Relaxed structures: Pnma PtSi(011) on F-43m InP(110)

3 cells of PtSi(011) on 5 of InP(110), with [100] along [001]; the film is strained by +4.9% and −0.1% in the plane and −2.1% along its normal. The learned potential PET-MAD placed the film on the substrate, for up to three pairs of terminations. DFT then relaxed up to 6 Å on each side of the interface, with the rest of the substrate held and the rest of the film rigid, and the same atoms of each slab alone.

The strained slab of Pnma PtSi(011) alone (48 Pt and 48 Si atoms), relaxed in r2SCAN+rVV10:
96
Lattice="0 5.886 0 -20.8102 0 0 0 0 24" pbc="T T F"
Si -13.919 2.714 6.614
Si -6.982 2.714 6.614
Si -0.045 2.714 6.614
Si -17.389 3.498 6.618
Si -10.452 3.499 6.618
Si -3.516 3.498 6.618
Pt -15.99 1.666 7.521
Pt -9.053 1.666 7.521
Pt -2.116 1.666 7.521
Pt -19.458 4.546 7.523
Pt -12.522 4.546 7.523
Pt -5.585 4.546 7.523
Pt -18.796 1.699 7.749
Pt -11.859 1.699 7.749
Pt -4.922 1.699 7.749
Pt -15.328 4.514 7.748
Pt -8.391 4.514 7.748
Pt -1.455 4.513 7.748
Si -13.925 0.563 8.263
Si -6.988 0.562 8.263
Si -0.051 0.562 8.263
Si -17.393 5.65 8.267
Si -10.456 5.65 8.267
Si -3.519 5.65 8.267
Si -15.54 2.747 9.567
Si -8.603 2.747 9.567
Si -1.666 2.747 9.567
Si -19.01 3.464 9.57
Si -12.073 3.464 9.57
Si -5.136 3.464 9.57
Pt -17.568 1.682 10.409
Pt -10.631 1.682 10.409
Pt -3.695 1.682 10.409
Pt -14.104 4.528 10.413
Pt -7.168 4.528 10.413
Pt -0.231 4.528 10.413
Pt -20.462 1.541 10.53
Pt -13.525 1.541 10.53
Pt -6.588 1.541 10.53
Pt -16.997 4.668 10.536
Pt -10.06 4.669 10.536
Pt -3.123 4.668 10.536
Si -15.567 0.577 11.42
Si -8.63 0.577 11.42
Si -1.693 0.577 11.42
Si -19.038 5.633 11.423
Si -12.101 5.633 11.423
Si -5.165 5.633 11.423
Si -17.307 2.655 12.536
Si -10.37 2.655 12.536
Si -3.433 2.655 12.536
Si -20.792 3.55 12.54
Si -13.856 3.55 12.54
Si -6.919 3.55 12.54
Pt -19.369 1.718 13.399
Pt -12.433 1.718 13.399
Pt -5.496 1.718 13.399
Pt -15.906 4.492 13.409
Pt -8.97 4.492 13.409
Pt -2.033 4.492 13.409
Pt -15.301 1.601 13.601
Pt -8.364 1.601 13.601
Pt -1.427 1.601 13.601
Pt -18.776 4.605 13.603
Pt -11.839 4.605 13.603
Pt -4.902 4.605 13.603
Si -17.362 0.559 14.413
Si -10.425 0.559 14.413
Si -3.489 0.559 14.413
Si -13.892 5.651 14.416
Si -6.955 5.651 14.416
Si -0.018 5.651 14.416
Si -18.99 2.737 15.634
Si -12.053 2.737 15.634
Si -5.116 2.737 15.634
Si -15.522 3.483 15.639
Si -8.585 3.483 15.639
Si -1.649 3.483 15.639
Pt -14.107 1.575 16.261
Pt -7.17 1.575 16.261
Pt -0.233 1.575 16.261
Pt -17.575 4.652 16.255
Pt -10.639 4.652 16.255
Pt -3.702 4.652 16.255
Pt -16.941 1.629 16.514
Pt -10.005 1.629 16.514
Pt -3.068 1.629 16.514
Pt -20.412 4.593 16.52
Pt -13.476 4.593 16.52
Pt -6.539 4.593 16.52
Si -19.015 0.6 17.228
Si -12.079 0.6 17.228
Si -5.142 0.6 17.228
Si -15.549 5.623 17.234
Si -8.613 5.623 17.234
Si -1.676 5.623 17.234
